Relaxed structures: P42/mnm CrO2(100) on Im-3m V(100)

2 cells of CrO2(100) on 3 of V(100), with [001] along [001]; the film is strained by +2.2% and +1.4% in the plane and −2.0% along its normal. The learned potential PET-MAD placed the film on the substrate, for up to three pairs of terminations. DFT then relaxed up to 6 Å on each side of the interface, with the rest of the substrate held and the rest of the film rigid, and the same atoms of each slab alone.

The strained slab of P42/mnm CrO2(100) alone (12 Cr and 24 O atoms), relaxed in r2SCAN+rVV10:
36
Lattice="2.9789 0 0 0 8.9367 0 0 0 25.6" pbc="T T F"
O 2.93 2.749 6.53
O 2.931 7.218 6.53
Cr 1.441 2.243 7.45
Cr 1.441 6.711 7.45
O 2.932 1.154 8.19
O 2.932 5.622 8.19
O 1.441 3.475 8.711
O 1.441 7.943 8.711
Cr 2.931 4.385 9.59
Cr 2.931 8.854 9.59
O 1.441 0.784 10.401
O 1.441 5.253 10.401
O 2.93 3.011 10.87
O 2.93 7.48 10.87
Cr 1.44 2.154 11.736
Cr 1.44 6.622 11.736
O 2.93 1.274 12.573
O 2.93 5.742 12.573
O 1.44 3.508 13.027
O 1.44 7.977 13.027
Cr 2.93 4.39 13.88
Cr 2.93 8.859 13.88
O 1.44 0.804 14.732
O 1.44 5.272 14.732
O 2.93 3.038 15.186
O 2.93 7.506 15.186
Cr 1.44 2.156 16.039
Cr 1.44 6.624 16.039
O 2.93 1.274 16.891
O 2.93 5.742 16.891
O 1.44 3.508 17.346
O 1.44 7.977 17.346
Cr 2.93 4.39 18.198
Cr 2.93 8.859 18.198
O 1.44 0.804 19.05
O 1.44 5.272 19.05
